Relaxed structures: Fm-3m MgS(100) on R-3m TlBiS2(0001)

11 cells of MgS(100) on 10 of TlBiS2(0001), with [01-3] along [1-210]; the film is strained by +2.9% and −4.1% in the plane and +0.6% along its normal. The learned potential PET-MAD placed the film on the substrate, for up to three pairs of terminations. DFT then relaxed up to 6 Å on each side of the interface, with the rest of the substrate held and the rest of the film rigid, and the same atoms of each slab alone.

The interface (30 Bi, 77 Mg, 137 S and 30 Tl atoms), relaxed in r2SCAN+rVV10:
274
Lattice="-8.201 0 0 2.0503 -17.7557 0 0 0 53.76" pbc="T T F"
Tl -4.155 -14.237 6.812
Tl -6.205 -10.686 6.812
Tl -0.054 -7.135 6.812
Tl -2.105 -3.583 6.812
Tl -4.155 -0.032 6.812
S -6.098 -15.351 8.707
S -2.12 -15.426 8.653
S -4.171 -11.875 8.653
S 0.053 -11.8 8.707
S -6.221 -8.324 8.653
S -1.997 -8.249 8.707
S -0.07 -4.772 8.653
S -4.048 -4.698 8.707
S -2.12 -1.221 8.653
S -6.098 -1.146 8.707
Bi -4.119 -16.577 10.24
Bi -0.014 -16.574 10.249
Bi -6.169 -13.026 10.24
Bi -2.064 -13.022 10.249
Bi -4.114 -9.471 10.249
Bi -0.019 -9.475 10.24
Bi -6.164 -5.92 10.249
Bi -2.069 -5.924 10.24
Bi -4.119 -2.373 10.24
Bi -0.014 -2.369 10.249
S -1.985 -17.712 11.832
S -4.035 -14.161 11.832
S -0.066 -14.239 11.795
S -2.116 -10.688 11.795
S -6.086 -10.61 11.832
S -4.167 -7.137 11.795
S 0.065 -7.059 11.832
S -6.217 -3.586 11.795
S -1.985 -3.508 11.832
S -0.066 -0.035 11.795
Tl -6.151 -15.388 13.929
Tl -2.05 -15.388 13.929
Tl -4.101 -11.837 13.929
Tl 0 -11.837 13.929
Tl -6.151 -8.286 13.929
Tl -2.05 -8.286 13.929
Tl -4.101 -4.735 13.929
Tl 0 -4.735 13.929
Tl -6.151 -1.184 13.929
Tl -2.05 -1.184 13.929
S -4.101 -16.572 16.035
S 0 -16.572 16.035
S -6.151 -13.021 16.035
S -2.05 -13.021 16.035
S -4.101 -9.47 16.035
S 0 -9.47 16.035
S -6.151 -5.919 16.035
S -2.05 -5.919 16.035
S -4.101 -2.367 16.035
S 0 -2.367 16.035
Bi -4.101 -14.205 17.604
Bi 0 -14.205 17.604
Bi -6.151 -10.653 17.604
Bi -2.05 -10.653 17.604
Bi -4.101 -7.102 17.604
Bi 0 -7.102 17.604
Bi -6.151 -3.551 17.604
Bi -2.05 -3.551 17.604
Bi -4.101 0 17.604
Bi 0 0 17.604
S -6.151 -15.388 19.174
S -2.05 -15.388 19.174
S -4.101 -11.837 19.174
S 0 -11.837 19.174
S -6.151 -8.286 19.174
S -2.05 -8.286 19.174
S -4.101 -4.735 19.174
S 0 -4.735 19.174
S -6.151 -1.184 19.174
S -2.05 -1.184 19.174
Tl -4.101 -16.572 21.28
Tl 0 -16.572 21.28
Tl -6.151 -13.021 21.28
Tl -2.05 -13.021 21.28
Tl -4.101 -9.47 21.28
Tl 0 -9.47 21.28
Tl -6.151 -5.919 21.28
Tl -2.05 -5.919 21.28
Tl -4.101 -2.367 21.28
Tl 0 -2.367 21.28
S -4.139 -14.241 23.367
S 0.046 -14.19 23.408
S -6.17 -10.669 23.355
S -2.019 -10.66 23.371
S -4.058 -7.086 23.407
S -0.05 -7.144 23.376
S -2.067 -3.568 23.355
S -6.11 -3.54 23.395
S -8.17 0 23.405
S -4.157 -0.041 23.389
Bi -6.134 -15.394 24.929
Bi -4.078 -11.825 24.947
Bi 0.008 -11.847 24.934
Bi -2.021 -8.287 24.931
Bi -4.097 -4.748 24.922
Bi -2.021 -15.386 24.977
Bi -6.118 -8.293 24.988
Bi 0.021 -4.721 24.956
Bi -6.134 -1.184 24.955
Bi -2.023 -1.192 24.99
S -0.023 -16.589 26.489
S -6.138 -13.018 26.494
S -2.04 -13.023 26.467
S -4.157 -9.51 26.518
S -2.013 -5.967 26.487
S -6.134 -5.919 26.453
S -0.063 -2.413 26.536
S -4.048 -16.578 26.555
S 0.05 -9.422 26.593
S -4.075 -2.331 26.568
Tl -4.029 -14.173 28.244
Tl -1.967 -17.725 28.286
Tl -6.098 -10.7 28.28
Tl 0.102 -7.011 28.273
Tl -2.039 -3.649 28.272
S 0.694 -16.75 31.187
S -2.478 -15.13 31.215
S -5.646 -13.534 31.227
S -0.612 -11.914 31.184
S -3.777 -10.296 31.19
S -6.949 -8.679 31.219
S -1.925 -7.077 31.203
S -5.083 -5.452 31.176
S -0.048 -3.831 31.2
S -3.217 -2.223 31.229
S -6.393 -0.614 31.193
Mg -1.82 -17.555 31.384
Mg -5.013 -15.965 31.403
Mg 0.042 -14.331 31.364
Mg -3.106 -12.699 31.405
Mg -6.305 -11.112 31.379
Mg -1.277 -9.503 31.378
Mg -4.425 -7.87 31.368
Mg 0.614 -6.248 31.386
Mg -2.585 -4.66 31.388
Mg -5.74 -3.036 31.363
Mg -0.685 -1.402 31.388
Mg 0.69 -16.752 33.836
Mg -0.606 -11.911 33.835
Mg -3.782 -10.293 33.838
Mg -6.948 -8.681 33.85
Mg -1.916 -7.072 33.842
Mg -5.084 -5.454 33.829
Mg -0.05 -3.837 33.843
Mg -6.386 -0.616 33.839
S -1.823 -17.558 33.895
S -4.991 -15.95 33.902
Mg -2.474 -15.137 33.852
S 0.039 -14.332 33.889
Mg -5.646 -13.527 33.852
S -3.127 -12.714 33.902
S -6.295 -11.104 33.893
S -1.263 -9.492 33.892
S -4.434 -7.875 33.888
S 0.6 -6.258 33.893
S -2.567 -4.65 33.894
S -5.735 -3.034 33.887
Mg -3.22 -2.226 33.852
S -0.703 -1.417 33.896
Mg -1.823 -17.56 36.487
S 0.694 -16.753 36.487
Mg -4.991 -15.946 36.487
S -2.475 -15.139 36.487
Mg 0.041 -14.332 36.487
S -5.644 -13.525 36.487
Mg -3.127 -12.717 36.487
S -0.611 -11.91 36.487
Mg -6.296 -11.103 36.487
S -3.78 -10.296 36.487
Mg -1.264 -9.489 36.487
S -6.948 -8.682 36.487
Mg -4.432 -7.875 36.487
S -1.916 -7.068 36.487
Mg 0.6 -6.261 36.487
S -5.084 -5.454 36.487
Mg -2.568 -4.647 36.487
S -0.052 -3.84 36.487
Mg -5.737 -3.033 36.487
S -3.22 -2.225 36.487
Mg -0.704 -1.418 36.487
S -6.389 -0.611 36.487
S -1.823 -17.56 39.093
Mg 0.694 -16.753 39.093
S -4.991 -15.946 39.093
Mg -2.475 -15.139 39.093
S 0.041 -14.332 39.093
Mg -5.644 -13.525 39.093
S -3.127 -12.717 39.093
Mg -0.611 -11.91 39.093
S -6.296 -11.103 39.093
Mg -3.78 -10.296 39.093
S -1.264 -9.489 39.093
Mg -6.948 -8.682 39.093
S -4.432 -7.875 39.093
Mg -1.916 -7.068 39.093
S 0.6 -6.261 39.093
Mg -5.084 -5.454 39.093
S -2.568 -4.647 39.093
Mg -0.052 -3.84 39.093
S -5.737 -3.033 39.093
Mg -3.22 -2.225 39.093
S -0.704 -1.418 39.093
Mg -6.389 -0.611 39.093
Mg -1.823 -17.56 41.699
S 0.694 -16.753 41.699
Mg -4.991 -15.946 41.699
S -2.475 -15.139 41.699
Mg 0.041 -14.332 41.699
S -5.644 -13.525 41.699
Mg -3.127 -12.717 41.699
S -0.611 -11.91 41.699
Mg -6.296 -11.103 41.699
S -3.78 -10.296 41.699
Mg -1.264 -9.489 41.699
S -6.948 -8.682 41.699
Mg -4.432 -7.875 41.699
S -1.916 -7.068 41.699
Mg 0.6 -6.261 41.699
S -5.084 -5.454 41.699
Mg -2.568 -4.647 41.699
S -0.052 -3.84 41.699
Mg -5.737 -3.033 41.699
S -3.22 -2.225 41.699
Mg -0.704 -1.418 41.699
S -6.389 -0.611 41.699
S -1.824 -17.561 44.273
S -4.993 -15.946 44.273
S 0.04 -14.332 44.273
S -3.129 -12.718 44.273
S -6.297 -11.104 44.273
S -1.265 -9.49 44.273
S -4.433 -7.876 44.273
S 0.599 -6.261 44.273
S -2.57 -4.647 44.273
S -5.738 -3.033 44.273
S -0.706 -1.419 44.273
Mg 0.696 -16.751 44.355
Mg -2.472 -15.137 44.355
Mg -5.641 -13.523 44.355
Mg -0.608 -11.909 44.355
Mg -3.777 -10.295 44.355
Mg -6.946 -8.681 44.355
Mg -1.913 -7.066 44.355
Mg -5.082 -5.452 44.355
Mg -0.049 -3.838 44.355
Mg -3.218 -2.224 44.355
Mg -6.386 -0.61 44.355
Mg -1.823 -17.558 46.787
Mg -4.992 -15.944 46.787
Mg 0.04 -14.33 46.787
Mg -3.128 -12.716 46.787
Mg -6.297 -11.101 46.787
Mg -1.264 -9.487 46.787
Mg -4.433 -7.873 46.787
Mg 0.6 -6.259 46.787
Mg -2.569 -4.645 46.787
Mg -5.737 -3.03 46.787
Mg -0.705 -1.416 46.787
S 0.693 -16.753 46.976
S -2.476 -15.139 46.976
S -5.644 -13.525 46.976
S -0.612 -11.91 46.976
S -3.781 -10.296 46.976
S -6.949 -8.682 46.976
S -1.917 -7.068 46.976
S -5.085 -5.454 46.976
S -0.053 -3.84 46.976
S -3.221 -2.226 46.976
S -6.39 -0.611 46.976

The strained slab of Fm-3m MgS(100) alone (77 Mg and 77 S atoms), relaxed in r2SCAN+rVV10:
154
Lattice="-8.201 0 0 2.0503 -17.7557 0 0 0 28.8" pbc="T T F"
S 0.698 -16.756 6.504
S -2.471 -15.142 6.504
S -5.639 -13.528 6.504
S -0.607 -11.914 6.504
S -3.776 -10.3 6.504
S -6.944 -8.685 6.504
S -1.912 -7.071 6.504
S -5.08 -5.457 6.504
S -0.048 -3.843 6.504
S -3.216 -2.229 6.504
S -6.385 -0.615 6.504
Mg -1.819 -17.563 6.697
Mg -4.987 -15.949 6.697
Mg 0.045 -14.335 6.697
Mg -3.123 -12.721 6.697
Mg -6.292 -11.107 6.697
Mg -1.259 -9.492 6.697
Mg -4.428 -7.878 6.697
Mg 0.605 -6.264 6.697
Mg -2.564 -4.65 6.697
Mg -5.733 -3.036 6.697
Mg -0.7 -1.422 6.697
Mg 0.699 -16.756 9.139
Mg -2.47 -15.142 9.139
Mg -5.638 -13.528 9.139
Mg -0.606 -11.914 9.139
Mg -3.775 -10.299 9.139
Mg -6.943 -8.685 9.139
Mg -1.911 -7.071 9.139
Mg -5.079 -5.457 9.139
Mg -0.047 -3.843 9.139
Mg -3.215 -2.229 9.139
Mg -6.384 -0.615 9.139
S -1.818 -17.563 9.207
S -4.986 -15.949 9.207
S 0.046 -14.335 9.207
S -3.122 -12.721 9.207
S -6.291 -11.107 9.207
S -1.258 -9.492 9.207
S -4.427 -7.878 9.207
S 0.605 -6.264 9.207
S -2.563 -4.65 9.207
S -5.732 -3.036 9.207
S -0.699 -1.422 9.207
Mg -1.816 -17.563 11.794
S 0.7 -16.756 11.794
Mg -4.985 -15.949 11.794
S -2.469 -15.142 11.794
Mg 0.048 -14.335 11.794
S -5.637 -13.528 11.794
Mg -3.121 -12.721 11.794
S -0.605 -11.914 11.794
Mg -6.289 -11.107 11.794
S -3.773 -10.3 11.794
Mg -1.257 -9.492 11.794
S -6.942 -8.685 11.794
Mg -4.426 -7.878 11.794
S -1.909 -7.071 11.794
Mg 0.607 -6.264 11.794
S -5.078 -5.457 11.794
Mg -2.562 -4.65 11.794
S -0.046 -3.843 11.794
Mg -5.73 -3.036 11.794
S -3.214 -2.229 11.794
Mg -0.698 -1.422 11.794
S -6.383 -0.615 11.794
S -1.816 -17.563 14.4
Mg 0.7 -16.756 14.4
S -4.985 -15.949 14.4
Mg -2.469 -15.142 14.4
S 0.048 -14.335 14.4
Mg -5.637 -13.528 14.4
S -3.121 -12.721 14.4
Mg -0.605 -11.914 14.4
S -6.289 -11.107 14.4
Mg -3.773 -10.3 14.4
S -1.257 -9.492 14.4
Mg -6.942 -8.685 14.4
S -4.426 -7.878 14.4
Mg -1.909 -7.071 14.4
S 0.607 -6.264 14.4
Mg -5.078 -5.457 14.4
S -2.562 -4.65 14.4
Mg -0.046 -3.843 14.4
S -5.73 -3.036 14.4
Mg -3.214 -2.229 14.4
S -0.698 -1.422 14.4
Mg -6.383 -0.615 14.4
Mg -1.816 -17.563 17.006
S 0.7 -16.756 17.006
Mg -4.985 -15.949 17.006
S -2.469 -15.142 17.006
Mg 0.048 -14.335 17.006
S -5.637 -13.528 17.006
Mg -3.121 -12.721 17.006
S -0.605 -11.914 17.006
Mg -6.289 -11.107 17.006
S -3.773 -10.3 17.006
Mg -1.257 -9.492 17.006
S -6.942 -8.685 17.006
Mg -4.426 -7.878 17.006
S -1.909 -7.071 17.006
Mg 0.607 -6.264 17.006
S -5.078 -5.457 17.006
Mg -2.562 -4.65 17.006
S -0.046 -3.843 17.006
Mg -5.73 -3.036 17.006
S -3.214 -2.229 17.006
Mg -0.698 -1.422 17.006
S -6.383 -0.615 17.006
S -1.817 -17.564 19.58
S -4.986 -15.95 19.58
S 0.046 -14.335 19.58
S -3.122 -12.721 19.58
S -6.291 -11.107 19.58
S -1.258 -9.493 19.58
S -4.427 -7.879 19.58
S 0.606 -6.265 19.58
S -2.563 -4.65 19.58
S -5.732 -3.036 19.58
S -0.699 -1.422 19.58
Mg 0.703 -16.755 19.662
Mg -2.466 -15.14 19.662
Mg -5.634 -13.526 19.662
Mg -0.602 -11.912 19.662
Mg -3.77 -10.298 19.662
Mg -6.939 -8.684 19.662
Mg -1.907 -7.07 19.662
Mg -5.075 -5.455 19.662
Mg -0.043 -3.841 19.662
Mg -3.211 -2.227 19.662
Mg -6.38 -0.613 19.662
Mg -1.817 -17.561 22.094
Mg -4.986 -15.947 22.094
Mg 0.047 -14.333 22.094
Mg -3.122 -12.719 22.094
Mg -6.29 -11.104 22.094
Mg -1.258 -9.49 22.094
Mg -4.426 -7.876 22.094
Mg 0.606 -6.262 22.094
Mg -2.562 -4.648 22.094
Mg -5.731 -3.034 22.094
Mg -0.699 -1.419 22.094
S 0.699 -16.756 22.283
S -2.469 -15.142 22.283
S -5.638 -13.528 22.283
S -0.605 -11.914 22.283
S -3.774 -10.3 22.283
S -6.943 -8.685 22.283
S -1.91 -7.071 22.283
S -5.079 -5.457 22.283
S -0.046 -3.843 22.283
S -3.215 -2.229 22.283
S -6.383 -0.615 22.283
